Relaxed structures: Pnma LaCrO3(100) on Pnma NdGaO3(001)

1 cell of LaCrO3(100) on 1 of NdGaO3(001), with [001] along [100]; the film is strained by −0.2% and −0.4% in the plane and +0.3% along its normal. The learned potential PET-MAD placed the film on the substrate, for up to three pairs of terminations. DFT then relaxed up to 6 Å on each side of the interface, with the rest of the substrate held and the rest of the film rigid, and the same atoms of each slab alone.

The interface (14 Cr, 14 Ga, 14 La, 14 Nd and 84 O atoms), relaxed in r2SCAN+rVV10:
140
Lattice="5.5025 0 0 0 7.7085 0 0 0 51.2" pbc="T T F"
O 1.823 0.044 6.78
O 1.821 3.811 6.78
O 5.271 5.782 7.386
Nd 2.832 1.931 7.714
Nd 2.754 5.785 7.696
O 5.381 1.927 7.82
Ga 0.217 3.917 7.78
Ga 0.218 7.65 7.779
O 4.04 4.003 8.932
O 4.041 7.559 8.933
O 1.213 4.1 9.402
O 1.214 7.458 9.401
O 2.672 1.927 10.133
Nd 0.121 1.928 10.448
Ga 2.776 0.013 10.524
Ga 2.776 3.843 10.525
Nd 5.337 5.782 10.457
O 2.856 5.782 10.846
O 4.34 0.293 11.695
O 4.34 3.561 11.696
O 1.591 0.33 12.115
O 1.591 3.524 12.115
O 0.095 5.781 12.827
Nd 2.995 1.927 13.205
Ga 0 0 13.261
Ga 0 3.854 13.261
Nd 2.507 5.781 13.317
O 5.408 1.927 13.694
O 3.911 4.184 14.407
O 3.911 7.379 14.407
O 1.16 4.184 14.827
O 1.16 7.379 14.827
O 2.657 1.927 15.539
Nd 5.259 5.781 15.916
Ga 2.751 0 15.972
Nd 0.244 1.927 16.029
Ga 2.751 3.854 15.972
O 2.846 5.781 16.406
O 4.343 0.33 17.118
O 4.343 3.524 17.118
O 1.591 0.33 17.538
O 1.591 3.524 17.538
O 0.095 5.781 18.25
Nd 2.995 1.927 18.628
Ga 0 0 18.684
Ga 0 3.854 18.684
Nd 2.507 5.781 18.74
O 5.408 1.927 19.117
O 3.922 4.191 19.847
O 3.922 7.372 19.847
O 1.162 4.189 20.251
O 1.162 7.374 20.25
O 2.667 1.927 20.955
Ga 2.746 0.007 21.404
Ga 2.746 3.847 21.404
Nd 5.268 5.781 21.369
Nd 0.217 1.927 21.465
O 2.84 5.781 21.852
O 4.322 0.296 22.572
O 4.322 3.558 22.572
O 1.576 0.359 22.947
O 1.577 3.495 22.947
O 0.17 5.781 23.766
Ga 0.011 0.023 24.108
Ga 0.011 3.831 24.108
Nd 2.932 1.927 24.164
Nd 2.59 5.781 24.191
O 5.33 1.927 24.522
O 3.984 4.204 25.315
O 3.984 7.358 25.315
O 1.247 3.96 25.633
O 1.248 7.602 25.632
O 3.016 1.927 26.589
La 5.477 5.781 26.822
La 0.094 1.927 26.948
Cr 2.789 3.861 26.857
Cr 2.789 7.7 26.857
O 2.543 5.781 27.109
O 4.324 3.94 28.09
O 4.324 7.622 28.09
O 1.564 0.331 28.363
O 1.564 3.522 28.363
O 0.38 5.781 29.533
La 2.811 5.781 29.535
Cr 0.069 0.023 29.605
Cr 0.069 3.83 29.605
La 2.818 1.927 29.719
O 5.228 1.927 29.706
O 4.073 4.146 30.843
O 4.073 7.416 30.843
O 1.328 0.22 31.106
O 1.327 3.633 31.105
La 0.057 5.781 32.228
Cr 2.833 0 32.341
O 3.2 1.926 32.296
Cr 2.831 3.853 32.34
O 2.464 5.781 32.385
La 0.104 1.927 32.452
O 4.34 4.118 33.577
O 4.343 7.444 33.577
O 1.592 0.264 33.849
O 1.589 3.589 33.847
O 5.215 1.927 35.041
La 2.855 5.781 34.973
Cr 0.08 -0.001 35.084
Cr 0.081 3.854 35.085
O 0.448 5.78 35.128
La 2.808 1.927 35.197
O 4.074 4.118 36.321
O 4.073 7.443 36.321
O 1.321 0.263 36.593
O 1.324 3.59 36.591
La 0.057 5.781 37.717
Cr 2.833 0 37.829
O 3.2 1.926 37.785
Cr 2.831 3.853 37.829
La 0.104 1.927 37.941
O 2.464 5.781 37.873
O 4.34 4.118 39.065
O 4.343 7.444 39.066
O 1.572 3.569 39.35
O 1.574 0.282 39.351
La 2.836 5.781 40.415
O 5.239 1.927 40.641
Cr 0.082 3.865 40.607
O 0.433 5.78 40.597
Cr 0.082 7.698 40.607
La 2.749 1.926 40.764
O 4.003 4.116 41.707
O 4.004 7.442 41.709
O 1.312 0.201 42.208
O 1.313 3.652 42.21
O 2.969 1.925 43.327
Cr 2.981 3.928 43.304
La 0.035 5.783 43.267
Cr 2.983 7.635 43.305
La 5.444 1.928 43.471
O 2.43 5.782 43.523
O 4.575 3.928 44.337
O 4.578 7.632 44.337

The strained slab of Pnma LaCrO3(100) alone (14 Cr, 14 La and 42 O atoms), relaxed in r2SCAN+rVV10:
70
Lattice="5.5025 0 0 0 7.7085 0 0 0 32" pbc="T T F"
O 1.024 0.079 6.812
O 1.027 3.773 6.812
O 3.091 1.926 7.666
La 0.169 5.78 7.688
Cr 2.642 0.046 7.807
Cr 2.644 3.805 7.809
O 2.599 5.781 7.83
La 0.075 1.926 7.877
O 4.348 4.05 8.937
O 4.35 7.509 8.939
O 1.677 0.245 9.394
O 1.676 3.607 9.394
La 2.899 5.781 10.36
Cr 0.076 0.001 10.502
O 5.257 1.926 10.497
Cr 0.076 3.851 10.502
O 0.423 5.78 10.474
La 2.853 1.926 10.665
O 4.07 4.121 11.732
O 4.07 7.44 11.733
O 1.296 0.244 12.042
O 1.295 3.608 12.041
La 0.055 5.78 13.138
Cr 2.831 0 13.25
O 3.197 1.926 13.205
Cr 2.829 3.853 13.25
O 2.462 5.781 13.294
La 0.102 1.926 13.362
O 4.338 4.118 14.486
O 4.341 7.443 14.486
O 1.59 0.264 14.758
O 1.587 3.588 14.756
La 2.853 5.78 15.882
O 5.213 1.926 15.95
Cr 0.079 3.853 15.994
O 0.446 5.78 16.037
Cr 0.078 7.707 15.993
La 2.806 1.926 16.106
O 4.072 4.118 17.23
O 4.071 7.443 17.23
O 1.319 0.263 17.503
O 1.321 3.59 17.501
La 0.055 5.78 18.626
Cr 2.831 0 18.738
O 3.197 1.926 18.694
Cr 2.829 3.853 18.738
La 0.102 1.926 18.85
O 2.462 5.781 18.783
O 4.338 4.118 19.974
O 4.341 7.443 19.975
O 1.572 0.282 20.261
O 1.57 3.569 20.259
La 2.834 5.781 21.324
O 5.237 1.927 21.55
Cr 0.08 3.864 21.516
O 0.43 5.78 21.506
Cr 0.08 7.698 21.516
La 2.747 1.926 21.673
O 4.001 4.116 22.616
O 4.002 7.442 22.618
O 1.31 0.201 23.118
O 1.311 3.652 23.119
O 2.967 1.924 24.236
Cr 2.979 3.928 24.213
La 0.033 5.782 24.177
Cr 2.981 7.635 24.214
La 5.442 1.928 24.38
O 2.428 5.782 24.432
O 4.573 3.928 25.246
O 4.576 7.632 25.246

The interface (14 Cr, 14 Ga, 14 La, 14 Nd and 84 O atoms), relaxed in r2SCAN+rVV10:
140
Lattice="5.5025 0 0 0 7.7085 0 0 0 51.2" pbc="T T F"
O 3.449 0.151 6.69
O 1.671 3.879 6.705
O 0.166 6.019 7.384
Ga 5.07 0.04 7.65
Ga 0.163 4.015 7.743
Nd 2.57 5.934 7.72
Nd 2.657 2.074 7.755
O 0.077 1.833 7.863
O 4.004 4.089 8.577
O 1.39 7.52 9.319
O 4.171 7.469 9.283
O 1.181 4.035 9.41
O 2.804 1.987 10.181
Nd 0.1 1.84 10.442
Nd 5.409 5.813 10.489
Ga 2.779 0.016 10.59
Ga 2.717 3.843 10.641
O 2.833 5.734 10.897
O 4.379 3.582 11.678
O 4.317 0.293 11.818
O 1.591 0.33 12.168
O 1.591 3.524 12.168
O 0.095 5.781 12.88
Ga 0 0 13.313
Nd 2.995 1.927 13.257
Ga 0 3.854 13.313
Nd 2.507 5.781 13.37
O 5.408 1.927 13.747
O 3.911 4.184 14.459
O 3.911 7.379 14.459
O 1.16 4.184 14.879
O 1.16 7.379 14.879
O 2.657 1.927 15.591
Ga 2.751 0 16.025
Ga 2.751 3.854 16.025
Nd 5.259 5.781 15.969
Nd 0.244 1.927 16.081
O 2.846 5.781 16.459
O 4.343 0.33 17.171
O 4.343 3.524 17.171
O 1.591 0.33 17.591
O 1.591 3.524 17.591
O 0.095 5.781 18.303
Ga 0 0 18.736
Nd 2.995 1.927 18.68
Ga 0 3.854 18.736
Nd 2.507 5.781 18.793
O 5.408 1.927 19.17
O 3.922 4.19 19.9
O 3.922 7.372 19.9
O 1.164 4.189 20.302
O 1.164 7.374 20.302
O 2.666 1.927 21.008
Nd 5.269 5.781 21.419
Ga 2.747 0.006 21.457
Nd 0.22 1.927 21.517
Ga 2.747 3.848 21.457
O 2.843 5.781 21.906
O 4.322 0.301 22.627
O 4.322 3.552 22.627
O 1.577 0.357 23.001
O 1.577 3.496 23.001
O 0.164 5.781 23.808
Ga 0.012 0.019 24.162
Nd 2.94 1.926 24.207
Ga 0.012 3.834 24.162
Nd 2.587 5.781 24.245
O 5.343 1.926 24.579
O 3.982 4.202 25.367
O 3.983 7.359 25.367
O 1.244 3.982 25.686
O 1.244 7.579 25.686
O 3 1.926 26.627
Cr 2.786 3.86 26.907
La 5.471 5.781 26.882
Cr 2.786 7.701 26.907
La 0.093 1.926 26.998
O 2.558 5.78 27.174
O 4.322 3.919 28.142
O 4.322 7.642 28.142
O 1.562 0.333 28.415
O 1.562 3.519 28.415
O 0.373 5.78 29.574
La 2.807 5.78 29.592
Cr 0.068 0.024 29.657
Cr 0.068 3.828 29.657
La 2.821 1.926 29.769
O 5.232 1.926 29.774
O 4.073 4.146 30.896
O 4.074 7.414 30.896
O 1.329 0.213 31.157
O 1.329 3.639 31.157
O 3.201 1.926 32.348
La 0.059 5.78 32.28
Cr 2.834 -0.001 32.392
Cr 2.832 3.853 32.392
O 2.465 5.781 32.437
La 0.105 1.926 32.504
O 4.341 4.118 33.629
O 4.344 7.443 33.629
O 1.593 0.263 33.901
O 1.59 3.588 33.899
La 2.856 5.78 35.025
O 5.217 1.926 35.093
Cr 0.082 3.853 35.137
Cr 0.081 7.707 35.136
La 2.809 1.926 35.248
O 0.45 5.78 35.18
O 4.075 4.118 36.373
O 4.074 7.443 36.373
O 1.322 0.262 36.645
O 1.325 3.59 36.643
O 3.201 1.926 37.837
La 0.059 5.78 37.769
Cr 2.834 -0.001 37.881
Cr 2.832 3.853 37.881
O 2.465 5.781 37.925
La 0.105 1.926 37.993
O 4.341 4.118 39.117
O 4.344 7.443 39.118
O 1.533 0.276 39.281
O 1.597 3.571 39.425
O 5.278 1.916 40.647
Cr 0.079 3.849 40.622
La 2.869 5.84 40.577
Cr 0.099 7.671 40.626
La 2.814 1.912 40.715
O 0.443 5.732 40.677
O 4.002 4.021 41.733
O 1.582 0.166 41.814
O 4.282 7.466 42.071
O 1.34 3.616 42.368
La 5.476 1.837 43.393
Cr 3.02 3.842 43.361
La 0.066 5.709 43.351
Cr 2.501 7.666 43.429
O 3.042 1.786 43.472
O 2.639 5.767 43.455
O 4.591 3.868 44.383
O 0.877 7.697 44.427

The strained slab of Pnma LaCrO3(100) alone (14 Cr, 14 La and 42 O atoms), relaxed in r2SCAN+rVV10:
70
Lattice="5.5025 0 0 0 7.7085 0 0 0 32" pbc="T T F"
O 4.646 0.012 6.787
O 1.002 3.86 6.828
O 3.01 2.007 7.725
Cr 3.023 0.069 7.782
La 0.019 2.019 7.807
Cr 2.621 3.903 7.816
La 0.116 5.879 7.782
O 2.637 5.854 7.755
O 4.372 4.095 8.916
O 1.326 0.238 8.967
O 1.698 3.706 9.434
O 3.996 7.591 9.351
Cr 0.059 0.042 10.503
O 5.253 1.962 10.488
Cr 0.061 3.876 10.506
O 0.379 5.815 10.495
La 2.829 5.799 10.464
La 2.818 1.909 10.567
O 4.034 4.116 11.713
O 1.452 0.254 11.876
O 4.21 7.444 11.884
O 1.266 3.63 12.059
La 0.062 5.779 13.137
O 3.204 1.925 13.205
Cr 2.836 3.852 13.249
Cr 2.838 7.707 13.249
O 2.469 5.78 13.294
La 0.109 1.925 13.361
O 4.345 4.117 14.485
O 4.348 7.442 14.486
O 1.597 0.263 14.758
O 1.594 3.587 14.755
O 5.22 1.925 15.949
La 2.86 5.779 15.881
Cr 0.086 3.852 15.994
O 0.453 5.779 16.037
Cr 0.085 7.706 15.993
La 2.813 1.925 16.105
O 4.079 4.117 17.23
O 4.078 7.442 17.23
O 1.325 0.262 17.502
O 1.328 3.589 17.5
La 0.062 5.779 18.625
O 3.204 1.925 18.693
Cr 2.836 3.852 18.737
Cr 2.838 7.707 18.738
La 0.109 1.925 18.849
O 2.469 5.78 18.782
O 4.345 4.117 19.974
O 4.348 7.442 19.974
O 1.537 0.276 20.137
O 1.601 3.57 20.282
La 2.873 5.839 21.434
O 5.281 1.916 21.503
Cr 0.082 3.848 21.478
O 0.446 5.732 21.533
Cr 0.103 7.67 21.483
La 2.818 1.912 21.572
O 4.005 4.02 22.59
O 1.586 0.166 22.67
O 4.285 7.465 22.928
O 1.344 3.616 23.225
La 5.48 1.836 24.249
Cr 3.024 3.842 24.218
La 0.07 5.708 24.208
O 3.046 1.785 24.329
O 2.643 5.766 24.311
Cr 2.504 7.665 24.286
O 4.594 3.867 25.239
O 0.881 7.696 25.284

The interface (14 Cr, 14 Ga, 14 La, 14 Nd and 84 O atoms), relaxed in r2SCAN+rVV10:
140
Lattice="5.5025 0 0 0 7.7085 0 0 0 51.2" pbc="T T F"
O 1.823 0.044 6.755
O 1.821 3.811 6.755
O 5.271 5.782 7.361
Nd 2.832 1.931 7.689
Nd 2.754 5.785 7.671
O 5.381 1.927 7.795
Ga 0.217 3.917 7.755
Ga 0.218 7.65 7.754
O 4.04 4.003 8.907
O 4.041 7.559 8.908
O 1.213 4.1 9.377
O 1.214 7.458 9.376
O 2.672 1.927 10.108
Nd 0.121 1.928 10.424
Nd 5.337 5.782 10.432
Ga 2.776 0.013 10.499
Ga 2.776 3.843 10.5
O 2.856 5.782 10.821
O 4.34 0.293 11.67
O 4.34 3.561 11.671
O 1.591 0.33 12.09
O 1.591 3.524 12.09
O 0.095 5.781 12.802
Ga 0 0 13.236
Nd 2.995 1.927 13.18
Ga 0 3.854 13.236
Nd 2.507 5.781 13.292
O 5.408 1.927 13.669
O 3.911 4.184 14.382
O 3.911 7.379 14.382
O 1.16 4.184 14.802
O 1.16 7.379 14.802
O 2.657 1.927 15.514
Ga 2.751 0 15.947
Ga 2.751 3.854 15.947
Nd 5.259 5.781 15.891
Nd 0.244 1.927 16.003
O 2.846 5.781 16.381
O 4.343 0.33 17.093
O 4.343 3.524 17.093
O 1.591 0.33 17.513
O 1.591 3.524 17.513
O 0.095 5.781 18.225
Nd 2.995 1.927 18.602
Ga 0 0 18.659
Ga 0 3.854 18.659
Nd 2.507 5.781 18.715
O 5.408 1.927 19.092
O 3.917 4.185 19.826
O 3.917 7.378 19.826
O 1.159 4.191 20.225
O 1.159 7.372 20.225
O 2.64 1.927 20.941
Nd 5.255 5.782 21.326
Ga 2.736 0.002 21.387
Nd 0.213 1.927 21.443
Ga 2.736 3.853 21.387
O 2.833 5.782 21.833
O 4.301 0.342 22.56
O 4.301 3.513 22.559
O 1.562 0.328 22.94
O 1.563 3.528 22.94
O 0.024 5.782 23.679
Nd 2.941 1.928 24.098
Ga 5.49 3.863 24.092
Ga 5.49 7.701 24.092
Nd 2.557 5.782 24.189
O 5.431 1.928 24.513
O 3.92 4.076 25.291
O 3.921 7.487 25.292
O 1.185 4.215 25.621
O 1.186 7.349 25.62
O 2.534 1.928 26.543
Cr 2.7 3.886 26.838
Cr 2.7 7.678 26.838
La 0.051 1.928 26.873
La 5.363 5.782 26.927
O 2.916 5.782 27.177
O 4.19 0.326 28.087
O 4.191 3.53 28.086
O 1.429 3.88 28.35
O 1.428 7.684 28.349
La 2.707 1.928 29.508
O 5.114 5.782 29.46
Cr 5.417 0.013 29.599
Cr 5.417 3.843 29.599
La 2.623 5.782 29.679
O 0.236 1.928 29.755
O 3.895 0.221 30.832
O 3.895 3.635 30.831
O 1.153 4.146 31.098
O 1.154 7.419 31.097
La 5.385 1.928 32.226
Cr 2.657 0.001 32.338
Cr 2.658 3.855 32.338
O 3.025 5.782 32.294
O 2.29 1.928 32.383
La 5.432 5.782 32.45
O 4.166 0.265 33.575
O 4.168 3.591 33.575
O 1.417 4.119 33.847
O 1.414 7.444 33.845
La 2.681 1.928 34.971
O 5.041 5.782 35.039
Cr 5.409 0.001 35.083
O 0.274 1.927 35.126
Cr 5.408 3.855 35.082
La 2.634 5.782 35.194
O 3.899 0.265 36.319
O 3.899 3.59 36.319
O 1.146 4.118 36.591
O 1.149 7.446 36.589
La 5.385 1.928 37.715
Cr 2.657 0.001 37.827
Cr 2.658 3.855 37.827
O 3.025 5.782 37.782
O 2.29 1.928 37.871
La 5.432 5.782 37.939
O 4.166 0.265 39.063
O 4.168 3.591 39.063
O 1.358 4.133 39.227
O 1.422 7.427 39.371
La 2.693 1.987 40.523
O 0.267 1.88 40.623
Cr 5.426 3.818 40.572
O 5.102 5.773 40.593
Cr 5.405 7.705 40.568
La 2.638 5.769 40.661
O 3.826 0.168 41.679
O 1.407 4.022 41.76
O 4.106 3.613 42.017
O 1.165 7.473 42.314
La 5.393 1.856 43.297
La 5.3 5.693 43.339
Cr 2.844 7.698 43.307
O 2.463 1.914 43.401
Cr 2.325 3.813 43.375
O 2.867 5.642 43.418
O 4.415 0.016 44.328
O 0.701 3.844 44.373
